Relaxed structures: Fm-3m Ir2P(111) on Cmcm BaCu4S3(010)

6 cells of Ir2P(111) on 2 of BaCu4S3(010), with [10-1] along [100]; the film is strained by +0.4% and −0.8% in the plane and +0.4% along its normal. The learned potential PET-MAD placed the film on the substrate, for up to three pairs of terminations. DFT then relaxed up to 6 Å on each side of the interface, with the rest of the substrate held and the rest of the film rigid, and the same atoms of each slab alone.

The interface (16 Ba, 64 Cu, 48 Ir, 24 P and 48 S atoms), relaxed in r2SCAN+rVV10:
200
Lattice="3.9271 0 0 0 20.1642 0 0 0 53.76" pbc="T T F"
Ba 1.961 7.564 7.113
Ba 1.961 17.646 7.113
S 3.924 5.334 7.601
S 3.924 9.792 7.604
S 3.924 15.416 7.601
S 3.924 19.874 7.604
Cu 1.959 0.532 8.355
Cu 1.958 4.506 8.351
Cu 1.959 10.614 8.355
Cu 1.958 14.588 8.351
S 1.959 2.521 9.382
S 1.959 12.604 9.382
Cu 3.926 6.288 9.682
Cu 0.006 8.836 9.681
Cu 3.926 16.371 9.682
Cu 0.006 18.918 9.681
Cu 3.92 1.277 9.873
Cu 3.924 3.766 9.873
Cu 3.92 11.359 9.873
Cu 3.924 13.848 9.873
S 1.964 7.561 10.452
S 1.964 17.643 10.452
Cu 1.962 5.28 11.096
Cu 1.963 9.84 11.099
Cu 1.962 15.362 11.096
Cu 1.963 19.922 11.099
S 0 0.512 11.978
S 0 4.529 11.978
S 0 10.595 11.978
S 0 14.611 11.978
Ba 1.964 2.521 13.447
Ba 0 7.562 13.351
Ba 1.964 12.603 13.447
Ba 0 17.644 13.351
S 1.964 5.554 14.82
S 1.964 9.57 14.82
S 1.964 15.636 14.82
S 1.964 19.652 14.82
Cu 0 0.223 15.639
Cu 0 4.819 15.639
Cu 0 10.305 15.639
Cu 0 14.901 15.639
S 0 2.521 16.14
S 0 12.603 16.14
Cu 1.964 6.32 16.943
Cu 1.964 8.803 16.943
Cu 1.964 16.402 16.943
Cu 1.964 18.885 16.943
Cu 1.964 1.279 16.99
Cu 1.964 3.762 16.99
Cu 1.964 11.361 16.99
Cu 1.964 13.844 16.99
S 0 7.562 17.793
S 0 17.644 17.793
Cu 0 5.264 18.294
Cu 0 9.86 18.294
Cu 0 15.346 18.294
Cu 0 19.942 18.294
S 1.964 0.512 19.113
S 1.964 4.529 19.113
S 1.964 10.595 19.113
S 1.964 14.611 19.113
Ba 1.964 7.562 20.486
Ba 1.964 17.644 20.486
Ba 0 2.521 20.582
Ba 0 12.603 20.582
S 0 5.554 21.955
S 0 9.57 21.955
S 0 15.636 21.955
S 0 19.652 21.955
Cu 1.964 0.223 22.774
Cu 1.964 4.819 22.774
Cu 1.964 10.305 22.774
Cu 1.964 14.901 22.774
S 1.964 2.521 23.275
S 1.964 12.603 23.275
Cu 0 1.279 24.125
Cu 0 3.762 24.125
Cu 0 6.32 24.078
Cu 0 8.803 24.078
Cu 0 11.361 24.125
Cu 0 13.844 24.125
Cu 0 16.402 24.078
Cu 0 18.885 24.078
S 1.964 7.562 24.928
S 1.964 17.644 24.928
Cu 1.964 5.264 25.43
Cu 1.964 9.86 25.43
Cu 1.964 15.346 25.43
Cu 1.964 19.942 25.43
S 0 0.512 26.249
S 0 4.529 26.249
S 0 10.595 26.249
S 0 14.611 26.249
Ba 0 7.562 27.622
Ba 0 17.644 27.622
Ba 1.964 2.521 27.717
Ba 1.964 12.603 27.717
S 1.964 5.554 29.09
S 1.964 9.57 29.09
S 1.964 15.636 29.09
S 1.964 19.652 29.09
Cu 3.92 0.141 29.892
Cu 0.015 4.894 29.883
Cu 0.006 10.215 29.898
Cu 3.912 14.97 29.878
S 0.016 2.518 30.291
S 3.911 12.598 30.291
Cu 1.953 1.238 31.091
Cu 2.02 3.814 31.074
Cu 1.976 11.321 31.09
Cu 1.906 13.897 31.074
Cu 2.117 6.338 31.267
Cu 2.067 8.828 31.303
Cu 1.791 16.42 31.268
Cu 1.83 18.91 31.299
S 0.059 7.584 31.942
S 3.85 17.663 31.941
S 2.077 0.216 33.19
S 1.95 4.838 33.16
S 1.847 10.302 33.188
S 1.977 14.921 33.16
Ba 0.06 2.551 33.346
Ba 3.867 12.633 33.346
Cu 3.648 6.203 33.799
Cu 3.567 8.935 33.839
Cu 0.288 16.293 33.8
Cu 0.315 19.047 33.82
Ir 2.846 4.364 35.547
Ir 1.089 14.448 35.544
Ir 1.023 0.757 35.592
Ir 0.916 7.565 35.644
Ir 2.908 10.84 35.593
Ir 3.02 17.648 35.646
P 2.923 1.978 36.361
P 0.886 5.351 36.377
P 2.901 8.674 36.421
P 1.011 12.061 36.361
P 3.049 15.434 36.376
P 1.033 18.756 36.421
Ir 0.928 3.084 37.088
Ir 3.006 13.167 37.087
Ir 0.921 9.826 37.213
Ir 3.012 19.909 37.213
Ir 2.89 6.482 37.253
Ir 1.046 16.563 37.253
Ir 2.917 2.016 38.752
Ir 0.948 5.322 38.751
Ir 2.909 8.726 38.805
Ir 1.018 12.098 38.751
Ir 2.987 15.404 38.751
Ir 1.025 18.808 38.805
P 0.959 3.119 39.578
P 2.926 6.472 39.612
P 0.976 9.852 39.602
P 2.976 13.202 39.578
P 1.008 16.553 39.612
P 2.958 19.934 39.601
Ir 0.973 0.894 40.379
Ir 2.93 4.237 40.381
Ir 0.964 7.583 40.381
Ir 2.961 10.977 40.379
Ir 1.005 14.319 40.381
Ir 2.97 17.665 40.381
Ir 0.985 3.139 41.996
Ir 2.949 6.5 41.996
Ir 0.985 9.861 41.996
Ir 2.949 13.222 41.996
Ir 0.985 16.582 41.996
Ir 2.949 19.943 41.996
P 0.985 0.902 42.789
P 2.949 4.263 42.789
P 0.985 7.623 42.789
P 2.949 10.984 42.789
P 0.985 14.345 42.789
P 2.949 17.706 42.789
Ir 2.95 2.025 43.611
Ir 0.986 5.385 43.611
Ir 2.95 8.746 43.611
Ir 0.986 12.107 43.611
Ir 2.95 15.467 43.611
Ir 0.986 18.828 43.611
Ir 0.987 0.922 45.153
Ir 2.951 4.283 45.153
Ir 0.987 7.644 45.153
Ir 2.951 11.004 45.153
Ir 0.987 14.365 45.153
Ir 2.951 17.726 45.153
P 2.95 2.051 46.057
P 0.986 5.412 46.057
P 2.95 8.773 46.057
P 0.986 12.133 46.057
P 2.95 15.494 46.057
P 0.986 18.855 46.057
Ir 0.988 3.168 46.719
Ir 2.951 6.528 46.719
Ir 0.988 9.889 46.719
Ir 2.951 13.25 46.719
Ir 0.988 16.61 46.719
Ir 2.951 19.971 46.719

The strained slab of Fm-3m Ir2P(111) alone (48 Ir and 24 P atoms), relaxed in r2SCAN+rVV10:
72
Lattice="3.9271 0 0 0 20.1642 0 0 0 25.6" pbc="T T F"
Ir 0.985 0.866 7.277
Ir 2.948 4.227 7.277
Ir 0.985 7.588 7.277
Ir 2.948 10.948 7.277
Ir 0.985 14.309 7.277
Ir 2.948 17.67 7.277
P 2.948 1.985 7.985
P 0.985 5.345 7.985
P 2.948 8.706 7.985
P 0.985 12.067 7.985
P 2.948 15.428 7.985
P 0.985 18.788 7.985
Ir 0.985 3.103 8.803
Ir 2.948 6.463 8.803
Ir 0.985 9.824 8.803
Ir 2.948 13.184 8.803
Ir 0.985 16.545 8.803
Ir 2.948 19.906 8.803
Ir 2.948 1.998 10.372
Ir 0.985 5.358 10.372
Ir 2.948 8.719 10.372
Ir 0.985 12.08 10.372
Ir 2.948 15.44 10.372
Ir 0.985 18.801 10.372
P 0.985 3.124 11.202
P 2.948 6.485 11.202
P 0.985 9.845 11.202
P 2.948 13.206 11.202
P 0.985 16.567 11.202
P 2.948 19.928 11.203
Ir 0.984 0.88 11.985
Ir 2.948 4.241 11.985
Ir 0.984 7.602 11.985
Ir 2.948 10.962 11.985
Ir 0.984 14.323 11.985
Ir 2.948 17.684 11.985
Ir 0.984 3.145 13.6
Ir 2.948 6.506 13.6
Ir 0.984 9.866 13.6
Ir 2.948 13.227 13.6
Ir 0.984 16.588 13.6
Ir 2.948 19.948 13.6
P 0.984 0.907 14.393
P 2.947 4.268 14.393
P 0.984 7.629 14.393
P 2.947 10.99 14.393
P 0.984 14.35 14.393
P 2.947 17.711 14.393
Ir 2.949 2.03 15.215
Ir 0.985 5.391 15.215
Ir 2.949 8.751 15.215
Ir 0.985 12.112 15.215
Ir 2.949 15.473 15.215
Ir 0.985 18.834 15.215
Ir 0.986 0.928 16.757
Ir 2.949 4.288 16.757
Ir 0.986 7.649 16.757
Ir 2.949 11.01 16.757
Ir 0.986 14.37 16.757
Ir 2.949 17.731 16.757
P 2.949 2.057 17.661
P 0.985 5.417 17.661
P 2.949 8.778 17.661
P 0.985 12.139 17.661
P 2.949 15.5 17.661
P 0.985 18.86 17.661
Ir 0.986 3.173 18.323
Ir 2.95 6.534 18.323
Ir 0.986 9.894 18.323
Ir 2.95 13.255 18.323
Ir 0.986 16.616 18.323
Ir 2.95 19.977 18.323
